Relaxed structures from a DFT study of W on Al's site at the 1/2⟨110⟩ edge dislocation in Al (Fm-3m)

They can include metastable forms and reference structures, such as a clean host or a free molecule. Learned potentials proposed many of the starting structures, and made any amorphous part.

The defect in the dipole's cell (Al743W), relaxed in PBEsol with the first 504 atoms held:
744
Lattice="44.2214 0 0 0.0733 27.8419 2.4589 0 0 9.8355" pbc="T T T"
Al 5.705 1.381 0.748
Al 17.616 1.38 0.744
Al 8.663 1.494 0.717
Al 11.652 1.538 0.703
Al 14.649 1.497 0.713
Al 41.128 0.952 0.814
Al 23.516 1.069 0.798
Al 44.054 1.094 0.795
Al 2.763 1.239 0.775
Al 20.571 1.227 0.774
Al 29.549 7.71 0.784
Al 32.38 7.662 0.786
Al 35.214 7.672 0.785
Al 38.047 7.735 0.78
Al 26.724 7.805 0.781
Al 40.875 7.838 0.775
Al 23.913 7.932 0.781
Al 43.688 7.966 0.775
Al 2.254 8.104 0.787
Al 21.132 8.079 0.795
Al 18.395 8.247 0.841
Al 4.997 8.258 0.827
Al 7.69 8.405 0.917
Al 15.707 8.394 0.939
Al 10.361 8.413 1.019
Al 13.035 8.398 1.031
Al 7.086 3.719 1.524
Al 16.238 3.718 1.517
Al 10.112 3.793 1.476
Al 13.195 3.79 1.47
Al 33.798 3.027 1.644
Al 27.994 3.139 1.628
Al 30.898 3.052 1.641
Al 36.697 3.073 1.636
Al 39.597 3.172 1.621
Al 25.085 3.265 1.61
Al 42.499 3.298 1.605
Al 1.188 3.435 1.587
Al 22.164 3.411 1.589
Al 4.118 3.578 1.564
Al 19.221 3.568 1.561
Al 39.405 10.11 1.591
Al 25.406 10.202 1.598
Al 42.198 10.234 1.595
Al 0.751 10.38 1.605
Al 22.637 10.352 1.61
Al 3.505 10.539 1.625
Al 19.889 10.521 1.634
Al 0.529 17.454 1.637
Al 3.306 17.599 1.646
Al 20.097 17.596 1.641
Al 6.101 17.719 1.649
Al 17.312 17.719 1.646
Al 8.904 17.8 1.65
Al 11.71 17.828 1.65
Al 14.514 17.8 1.649
Al 6.241 10.697 1.658
Al 17.155 10.689 1.668
Al 8.977 10.79 1.696
Al 11.7 10.8 1.716
Al 14.421 10.78 1.704
Al 11.655 6.036 2.095
Al 8.524 6.027 2.199
Al 14.783 6.018 2.173
Al 5.454 5.922 2.335
Al 17.883 5.912 2.322
Al 32.364 5.342 2.441
Al 29.497 5.393 2.436
Al 35.23 5.352 2.439
Al 38.097 5.42 2.431
Al 26.625 5.492 2.425
Al 40.967 5.527 2.42
Al 23.745 5.62 2.411
Al 43.842 5.652 2.407
Al 2.512 5.784 2.388
Al 20.845 5.761 2.386
Al 43.51 12.657 2.426
Al 2.047 12.819 2.445
Al 21.346 12.799 2.448
Al 1.468 26.739 2.443
Al 22.008 26.727 2.445
Al 4.394 26.88 2.424
Al 19.069 26.879 2.423
Al 7.321 27.003 2.404
Al 16.133 27.007 2.401
Al 4.802 12.976 2.467
Al 18.598 12.964 2.473
Al 7.563 13.094 2.491
Al 10.326 13.146 2.512
Al 13.083 13.143 2.515
Al 15.841 13.085 2.497
Al 1.818 19.867 2.466
Al 4.633 19.992 2.464
Al 18.784 19.995 2.46
Al 7.463 20.091 2.46
Al 10.297 20.148 2.455
Al 13.13 20.15 2.454
Al 15.961 20.096 2.456
Al 42.76 26.595 2.463
Al 22.045 1.147 3.245
Al 1.297 1.166 3.244
Al 4.233 1.311 3.221
Al 19.095 1.305 3.219
Al 7.181 1.444 3.191
Al 16.135 1.446 3.186
Al 10.153 1.526 3.166
Al 13.155 1.528 3.164
Al 30.964 7.679 3.245
Al 33.797 7.66 3.245
Al 36.631 7.697 3.241
Al 28.135 7.753 3.241
Al 39.463 7.782 3.236
Al 25.316 7.866 3.239
Al 42.284 7.9 3.233
Al 0.865 8.034 3.237
Al 22.517 8.003 3.244
Al 39.665 0.886 3.283
Al 24.986 0.992 3.268
Al 42.591 1.023 3.263
Al 3.632 8.179 3.261
Al 19.757 8.16 3.271
Al 6.349 8.34 3.325
Al 17.047 8.333 3.343
Al 0.611 15.098 3.266
Al 20.027 15.244 3.281
Al 3.373 15.255 3.282
Al 6.145 15.385 3.292
Al 17.263 15.379 3.293
Al 8.927 15.467 3.3
Al 11.709 15.494 3.305
Al 14.488 15.464 3.302
Al 0.233 22.114 3.297
Al 3.112 22.243 3.283
Al 20.329 22.245 3.282
Al 5.983 22.359 3.272
Al 8.851 22.444 3.263
Al 14.583 22.448 3.261
Al 17.453 22.364 3.269
Al 11.717 22.477 3.258
Al 9.027 8.428 3.433
Al 11.697 8.394 3.499
Al 14.37 8.41 3.452
Al 11.652 3.796 3.923
Al 2.65 3.506 4.036
Al 20.697 3.488 4.035
Al 17.735 3.647 4
Al 5.596 3.651 4.005
Al 8.59 3.769 3.958
Al 14.726 3.768 3.95
Al 32.348 3.03 4.102
Al 35.247 3.042 4.1
Al 29.447 3.089 4.094
Al 38.147 3.118 4.088
Al 26.541 3.199 4.078
Al 41.047 3.233 4.072
Al 23.627 3.337 4.059
Al 43.952 3.366 4.055
Al 40.803 10.168 4.051
Al 24.019 10.274 4.062
Al 43.587 10.305 4.057
Al 21.261 10.434 4.079
Al 2.13 10.458 4.072
Al 4.874 10.62 4.099
Al 18.521 10.609 4.109
Al 15.787 10.747 4.146
Al 7.609 10.757 4.136
Al 1.915 17.529 4.102
Al 4.702 17.663 4.107
Al 18.706 17.662 4.103
Al 7.502 17.765 4.108
Al 10.307 17.821 4.109
Al 13.113 17.821 4.108
Al 15.914 17.766 4.107
Al 42.873 24.327 4.119
Al 1.567 24.467 4.101
Al 21.895 24.46 4.102
Al 4.472 24.598 4.084
Al 18.979 24.6 4.082
Al 7.372 24.71 4.068
Al 16.072 24.715 4.065
Al 10.271 24.779 4.057
Al 13.17 24.782 4.056
Al 10.341 10.801 4.169
Al 13.059 10.794 4.173
Al 10.096 6.039 4.586
Al 13.213 6.032 4.57
Al 6.968 5.985 4.738
Al 16.353 5.978 4.715
Al 19.376 5.836 4.822
Al 3.973 5.853 4.828
Al 11.724 27.094 4.846
Al 33.797 5.339 4.899
Al 28.062 5.438 4.89
Al 30.931 5.361 4.898
Al 36.663 5.38 4.894
Al 39.532 5.47 4.885
Al 25.187 5.554 4.878
Al 42.403 5.588 4.873
Al 1.063 5.718 4.858
Al 22.299 5.689 4.859
Al 42.129 12.58 4.878
Al 0.669 12.738 4.894
Al 22.72 12.714 4.894
Al 3.424 12.899 4.914
Al 19.973 12.884 4.919
Al 6.181 13.042 4.938
Al 17.221 13.032 4.944
Al 0.419 19.799 4.922
Al 3.223 19.931 4.925
Al 20.191 19.933 4.919
Al 6.047 20.046 4.921
Al 17.374 20.05 4.917
Al 8.88 20.126 4.916
Al 14.546 20.129 4.914
Al 11.713 20.156 4.913
Al 23.481 26.648 4.915
Al 44.226 26.667 4.911
Al 2.931 26.811 4.892
Al 20.538 26.804 4.893
Al 5.857 26.946 4.872
Al 17.601 26.947 4.871
Al 8.787 27.05 4.854
Al 14.664 27.054 4.852
Al 8.945 13.128 4.961
Al 14.462 13.121 4.967
Al 11.705 13.151 4.976
Al 8.663 1.494 5.635
Al 11.652 1.538 5.621
Al 14.649 1.497 5.631
Al 41.128 0.952 5.732
Al 23.516 1.069 5.716
Al 44.054 1.094 5.713
Al 2.763 1.239 5.692
Al 20.571 1.227 5.692
Al 5.705 1.381 5.666
Al 17.616 1.38 5.662
Al 29.549 7.71 5.702
Al 32.38 7.662 5.704
Al 35.214 7.672 5.702
Al 38.047 7.735 5.698
Al 26.724 7.805 5.698
Al 40.875 7.838 5.693
Al 23.913 7.932 5.698
Al 43.688 7.966 5.693
Al 2.254 8.104 5.704
Al 21.132 8.079 5.712
Al 4.997 8.258 5.745
Al 43.454 15.017 5.716
Al 1.99 15.178 5.734
Al 21.405 15.164 5.73
Al 4.758 15.325 5.746
Al 18.647 15.317 5.747
Al 1.674 22.179 5.749
Al 4.548 22.304 5.736
Al 18.89 22.308 5.734
Al 7.418 22.407 5.726
Al 16.018 22.412 5.723
Al 10.284 22.468 5.719
Al 13.15 22.47 5.718
Al 18.395 8.247 5.759
Al 7.69 8.405 5.835
Al 7.536 15.433 5.756
Al 15.876 15.428 5.757
Al 10.318 15.488 5.762
Al 13.099 15.486 5.763
Al 10.361 8.413 5.937
Al 13.035 8.397 5.948
Al 15.707 8.394 5.856
Al 7.086 3.719 6.442
Al 16.238 3.718 6.435
Al 10.112 3.792 6.393
Al 13.195 3.789 6.388
Al 27.994 3.139 6.546
Al 39.597 3.172 6.539
Al 25.085 3.265 6.528
Al 42.499 3.298 6.522
Al 1.188 3.435 6.505
Al 22.164 3.411 6.507
Al 4.118 3.578 6.481
Al 19.221 3.568 6.479
Al 39.405 10.11 6.509
Al 25.406 10.202 6.516
Al 42.198 10.234 6.512
Al 0.751 10.38 6.522
Al 22.637 10.352 6.528
Al 3.505 10.539 6.543
Al 20.435 24.532 6.55
Al 5.922 24.658 6.534
Al 17.525 24.662 6.532
Al 8.822 24.752 6.52
Al 11.72 24.79 6.514
Al 14.621 24.756 6.518
Al 33.798 3.027 6.561
Al 30.898 3.052 6.558
Al 36.697 3.073 6.554
Al 19.889 10.521 6.552
Al 6.241 10.697 6.576
Al 17.155 10.689 6.586
Al 8.977 10.79 6.614
Al 11.7 10.8 6.634
Al 14.421 10.78 6.622
Al 0.529 17.454 6.555
Al 3.306 17.599 6.564
Al 20.097 17.596 6.559
Al 6.101 17.719 6.567
Al 17.312 17.719 6.564
Al 8.904 17.8 6.567
Al 11.71 17.828 6.567
Al 14.514 17.8 6.566
Al 0.112 24.398 6.568
Al 3.02 24.534 6.551
Al 11.655 6.036 7.013
Al 8.525 6.027 7.116
Al 14.782 6.018 7.09
Al 17.883 5.912 7.24
Al 38.097 5.42 7.349
Al 26.625 5.492 7.343
Al 40.967 5.527 7.338
Al 23.745 5.62 7.328
Al 43.842 5.652 7.325
Al 2.512 5.784 7.306
Al 20.845 5.761 7.304
Al 5.454 5.922 7.253
Al 43.51 12.657 7.344
Al 4.394 26.88 7.342
Al 19.069 26.879 7.341
Al 7.321 27.003 7.321
Al 16.133 27.007 7.319
Al 10.255 27.081 7.307
Al 13.195 27.084 7.307
Al 32.364 5.342 7.358
Al 29.497 5.393 7.354
Al 35.23 5.352 7.356
Al 2.047 12.819 7.362
Al 21.346 12.799 7.365
Al 4.802 12.976 7.385
Al 18.598 12.964 7.391
Al 7.563 13.094 7.408
Al 10.326 13.146 7.43
Al 13.083 13.143 7.433
Al 15.841 13.085 7.415
Al 1.818 19.867 7.383
Al 4.633 19.992 7.382
Al 18.784 19.995 7.377
Al 7.463 20.091 7.377
Al 10.297 20.148 7.373
Al 13.13 20.15 7.372
Al 15.961 20.096 7.374
Al 42.76 26.595 7.38
Al 1.468 26.739 7.361
Al 22.008 26.727 7.363
Al 4.233 1.311 8.139
Al 19.095 1.305 8.136
Al 7.181 1.444 8.108
Al 16.135 1.446 8.104
Al 10.153 1.526 8.083
Al 13.154 1.528 8.081
Al 39.665 0.886 8.2
Al 24.986 0.992 8.185
Al 42.591 1.023 8.18
Al 22.045 1.147 8.163
Al 1.297 1.166 8.161
Al 30.964 7.68 8.162
Al 33.797 7.66 8.162
Al 36.631 7.697 8.159
Al 28.135 7.753 8.158
Al 39.463 7.782 8.153
Al 25.316 7.866 8.156
Al 42.284 7.9 8.15
Al 0.865 8.034 8.155
Al 22.518 8.003 8.161
Al 3.632 8.179 8.178
Al 19.757 8.159 8.188
Al 6.349 8.34 8.242
Al 0.611 15.098 8.184
Al 20.027 15.244 8.198
Al 3.373 15.255 8.199
Al 6.145 15.385 8.21
Al 17.263 15.379 8.211
Al 8.927 15.467 8.218
Al 11.709 15.494 8.223
Al 14.488 15.464 8.22
Al 0.233 22.114 8.215
Al 3.112 22.243 8.201
Al 20.329 22.245 8.2
Al 5.983 22.359 8.19
Al 8.851 22.444 8.18
Al 14.583 22.448 8.178
Al 17.453 22.364 8.187
Al 11.717 22.477 8.176
Al 17.047 8.334 8.26
Al 9.026 8.428 8.35
Al 11.697 8.394 8.416
Al 14.37 8.41 8.369
Al 11.652 3.796 8.841
Al 17.735 3.647 8.917
Al 5.597 3.651 8.922
Al 8.59 3.769 8.875
Al 14.726 3.768 8.867
Al 32.348 3.03 9.02
Al 35.247 3.042 9.017
Al 29.447 3.089 9.011
Al 38.147 3.118 9.005
Al 26.541 3.199 8.996
Al 41.047 3.233 8.989
Al 23.627 3.337 8.976
Al 43.952 3.366 8.972
Al 2.649 3.506 8.953
Al 20.697 3.488 8.953
Al 40.803 10.168 8.969
Al 24.019 10.274 8.979
Al 43.587 10.305 8.975
Al 21.261 10.434 8.996
Al 2.13 10.458 8.99
Al 4.874 10.62 9.017
Al 18.522 10.609 9.026
Al 1.915 17.529 9.019
Al 4.702 17.663 9.024
Al 18.706 17.662 9.021
Al 7.502 17.765 9.025
Al 10.307 17.821 9.026
Al 13.113 17.821 9.025
Al 15.914 17.766 9.024
Al 42.874 24.327 9.037
Al 1.567 24.467 9.018
Al 21.895 24.46 9.019
Al 4.472 24.598 9.001
Al 18.979 24.6 8.999
Al 7.372 24.71 8.985
Al 16.072 24.715 8.983
Al 10.271 24.779 8.975
Al 13.17 24.782 8.974
Al 15.787 10.747 9.063
Al 7.609 10.757 9.053
Al 10.341 10.801 9.086
Al 13.059 10.794 9.09
Al 10.095 6.039 9.503
Al 13.213 6.032 9.488
Al 16.352 5.978 9.631
Al 19.376 5.836 9.739
Al 3.973 5.853 9.745
Al 6.968 5.985 9.654
Al 33.797 5.339 9.816
Al 28.062 5.438 9.807
Al 30.931 5.361 9.815
Al 36.663 5.38 9.811
Al 39.532 5.47 9.802
Al 25.187 5.554 9.795
Al 42.403 5.588 9.79
Al 1.063 5.718 9.775
Al 22.299 5.689 9.777
Al 42.129 12.58 9.795
Al 0.669 12.738 9.811
Al 22.72 12.714 9.812
Al 3.424 12.899 9.832
Al 19.973 12.884 9.837
Al 0.419 19.799 9.839
Al 3.223 19.932 9.842
Al 20.191 19.933 9.836
Al 6.047 20.046 9.838
Al 17.374 20.05 9.834
Al 8.88 20.126 9.833
Al 14.546 20.129 9.831
Al 11.713 20.156 9.83
Al 23.481 26.648 9.833
Al 44.226 26.667 9.828
Al 2.931 26.811 9.81
Al 20.538 26.804 9.81
Al 5.857 26.946 9.79
Al 17.601 26.948 9.788
Al 8.787 27.05 9.771
Al 11.724 27.094 9.764
Al 14.664 27.054 9.77
Al 6.181 13.042 9.855
Al 17.221 13.032 9.861
Al 8.945 13.128 9.878
Al 14.462 13.122 9.884
Al 11.705 13.151 9.893
Al 43.454 15.017 10.633
Al 21.405 15.164 10.648
Al 7.418 22.407 10.643
Al 16.018 22.412 10.64
Al 10.284 22.468 10.636
Al 13.15 22.47 10.635
Al 1.99 15.178 10.651
Al 4.758 15.325 10.664
Al 18.647 15.317 10.664
Al 7.536 15.433 10.673
Al 15.876 15.428 10.674
Al 10.318 15.488 10.68
Al 13.099 15.486 10.681
Al 1.674 22.179 10.666
Al 4.548 22.304 10.654
Al 18.89 22.308 10.651
Al 17.525 24.662 11.449
Al 8.822 24.751 11.437
Al 11.72 24.79 11.431
Al 14.621 24.756 11.435
Al 0.112 24.398 11.485
Al 3.02 24.534 11.468
Al 20.435 24.532 11.468
Al 5.922 24.658 11.452
Al 10.255 27.081 12.225
Al 13.195 27.084 12.224
Al 29.396 0.793 0.841
Al 38.199 0.824 0.834
Al 26.46 0.914 0.82
Al 32.33 0.714 0.851
Al 35.267 0.741 0.851
Al 31.088 17.119 1.516
Al 33.776 17.107 1.51
Al 30.997 10.011 1.59
Al 33.793 9.99 1.59
Al 36.599 10.03 1.589
Al 28.198 10.089 1.591
Al 36.5 17.036 1.556
Al 28.356 17.109 1.572
Al 39.246 17.142 1.59
Al 25.615 17.276 1.603
Al 41.993 17.298 1.62
Al 22.864 17.443 1.628
W 32.445 19.467 2.206
Al 29.789 19.41 2.303
Al 35.108 19.403 2.259
Al 35.177 12.34 2.395
Al 29.636 12.384 2.399
Al 32.406 12.365 2.388
Al 37.965 12.394 2.401
Al 26.858 12.48 2.406
Al 40.744 12.509 2.411
Al 24.097 12.63 2.424
Al 37.786 19.426 2.352
Al 27.104 19.544 2.395
Al 40.495 19.581 2.428
Al 24.369 19.717 2.446
Al 43.247 19.729 2.457
Al 21.592 19.865 2.459
Al 30.876 26.286 2.532
Al 33.893 26.26 2.543
Al 36.861 26.327 2.516
Al 27.923 26.406 2.495
Al 39.819 26.451 2.486
Al 24.959 26.567 2.467
Al 31.047 14.745 3.182
Al 33.788 14.723 3.175
Al 36.559 14.691 3.199
Al 28.277 14.763 3.209
Al 39.32 14.79 3.221
Al 25.526 14.907 3.233
Al 42.076 14.937 3.246
Al 30.866 0.748 3.305
Al 33.796 0.72 3.31
Al 27.929 0.846 3.291
Al 36.735 0.774 3.305
Al 22.779 15.081 3.259
Al 26.149 21.958 3.346
Al 41.558 21.98 3.325
Al 23.215 22.109 3.302
Al 38.583 21.846 3.401
Al 29.105 21.827 3.456
Al 35.579 21.79 3.564
Al 32.368 21.749 3.657
Al 32.437 17.129 3.91
Al 29.593 10.04 4.049
Al 32.394 9.992 4.045
Al 35.199 9.999 4.048
Al 38.004 10.062 4.048
Al 29.683 17.039 4.009
Al 35.178 16.999 3.994
Al 37.896 17.066 4.036
Al 26.8 10.138 4.053
Al 26.964 17.176 4.05
Al 40.624 17.22 4.064
Al 24.236 17.362 4.077
Al 43.371 17.378 4.089
Al 21.481 17.523 4.095
Al 39.931 24.183 4.149
Al 24.833 24.306 4.127
Al 30.808 23.997 4.208
Al 33.918 23.985 4.236
Al 36.959 24.077 4.199
Al 27.801 24.156 4.166
Al 31.114 19.43 4.644
Al 33.792 19.451 4.611
Al 31.018 12.346 4.845
Al 33.793 12.324 4.843
Al 28.453 19.449 4.809
Al 36.448 19.376 4.757
Al 39.135 19.5 4.85
Al 28.243 12.423 4.861
Al 36.574 12.358 4.856
Al 39.357 12.446 4.866
Al 25.474 12.551 4.874
Al 25.746 19.636 4.881
Al 41.866 19.657 4.908
Al 22.985 19.794 4.916
Al 26.431 26.492 4.944
Al 41.295 26.524 4.933
Al 29.4 26.347 4.981
Al 32.38 26.261 4.985
Al 35.381 26.294 4.998
Al 38.352 26.394 4.968
Al 32.417 14.668 5.628
Al 35.174 14.669 5.646
Al 26.456 0.916 5.737
Al 29.66 14.714 5.656
Al 37.943 14.731 5.672
Al 26.897 14.827 5.682
Al 40.701 14.861 5.694
Al 24.151 14.994 5.707
Al 32.331 0.726 5.768
Al 35.268 0.738 5.766
Al 29.395 0.791 5.757
Al 38.202 0.824 5.752
Al 40.077 21.912 5.81
Al 24.683 22.035 5.775
Al 43.01 22.048 5.77
Al 21.772 22.178 5.752
Al 27.659 21.88 5.876
Al 30.755 21.775 6.006
Al 37.054 21.793 5.96
Al 33.928 21.764 6.063
Al 31.078 17.044 6.381
Al 33.79 17.029 6.373
Al 30.995 10.012 6.506
Al 33.795 9.991 6.506
Al 36.601 10.023 6.507
Al 28.195 10.083 6.51
Al 36.521 17.026 6.473
Al 28.339 17.103 6.491
Al 39.251 17.142 6.51
Al 25.611 17.275 6.526
Al 41.994 17.299 6.537
Al 22.863 17.443 6.546
Al 38.439 24.113 6.635
Al 26.319 24.224 6.603
Al 41.404 24.256 6.59
Al 23.362 24.385 6.571
Al 32.356 24.015 6.689
Al 35.428 24.014 6.686
Al 29.31 24.069 6.655
Al 32.451 19.404 7.126
Al 29.78 19.401 7.216
Al 35.122 19.386 7.164
Al 32.406 12.333 7.305
Al 35.183 12.33 7.312
Al 29.63 12.374 7.316
Al 37.965 12.396 7.32
Al 26.858 12.481 7.326
Al 40.744 12.51 7.332
Al 24.096 12.632 7.343
Al 37.79 19.425 7.271
Al 27.104 19.548 7.317
Al 40.494 19.579 7.345
Al 24.37 19.716 7.364
Al 43.247 19.729 7.376
Al 21.594 19.867 7.378
Al 30.888 26.3 7.447
Al 36.864 26.326 7.446
Al 27.916 26.409 7.423
Al 39.821 26.451 7.41
Al 24.956 26.567 7.388
Al 33.881 26.272 7.453
Al 31.037 14.68 8.098
Al 33.796 14.658 8.093
Al 36.555 14.695 8.115
Al 28.281 14.767 8.126
Al 39.319 14.794 8.142
Al 30.863 0.746 8.227
Al 33.799 0.719 8.231
Al 27.925 0.848 8.207
Al 36.736 0.774 8.219
Al 25.527 14.913 8.153
Al 42.076 14.94 8.163
Al 22.779 15.081 8.177
Al 41.551 21.982 8.242
Al 23.223 22.11 8.22
Al 38.578 21.841 8.329
Al 26.153 21.957 8.265
Al 35.373 21.742 8.535
Al 29.285 21.799 8.452
Al 32.329 21.791 8.46
Al 32.433 16.994 8.817
Al 35.134 17.012 8.906
Al 29.725 17.053 8.92
Al 29.595 10.046 8.968
Al 32.394 9.994 8.965
Al 35.197 10.005 8.967
Al 26.799 10.138 8.971
Al 38.003 10.062 8.967
Al 37.873 17.075 8.955
Al 26.988 17.185 8.972
Al 40.614 17.222 8.986
Al 24.245 17.362 8.997
Al 43.369 17.377 9.006
Al 21.484 17.522 9.012
Al 24.832 24.307 9.043
Al 30.845 24.034 9.148
Al 36.923 24.026 9.121
Al 27.818 24.123 9.086
Al 39.93 24.182 9.068
Al 33.868 24.012 9.16
Al 31.133 19.385 9.637
Al 33.763 19.385 9.617
Al 36.444 19.38 9.667
Al 28.451 19.455 9.723
Al 33.788 12.333 9.768
Al 28.245 12.429 9.781
Al 31.023 12.356 9.771
Al 36.572 12.363 9.777
Al 39.355 12.449 9.784
Al 25.477 12.554 9.792
Al 39.128 19.5 9.778
Al 25.749 19.636 9.807
Al 41.864 19.655 9.821
Al 22.988 19.793 9.831
Al 29.4 26.345 9.892
Al 32.383 26.279 9.915
Al 35.373 26.286 9.908
Al 38.338 26.377 9.882
Al 26.438 26.483 9.859
Al 41.292 26.523 9.852
Al 29.663 14.723 10.576
Al 32.418 14.734 10.564
Al 35.171 14.676 10.567
Al 37.935 14.738 10.586
Al 26.905 14.834 10.596
Al 40.699 14.861 10.611
Al 24.153 14.996 10.622
Al 40.081 21.913 10.732
Al 24.68 22.037 10.696
Al 43.011 22.046 10.683
Al 21.771 22.177 10.666
Al 27.652 21.868 10.767
Al 37.017 21.777 10.865
Al 30.909 21.727 11.013
Al 33.823 21.724 11.032
Al 38.441 24.108 11.545
Al 26.314 24.225 11.518
Al 41.408 24.257 11.508
Al 23.361 24.385 11.489
Al 29.326 24.039 11.554
Al 32.364 24.028 11.623
Al 35.408 23.992 11.592
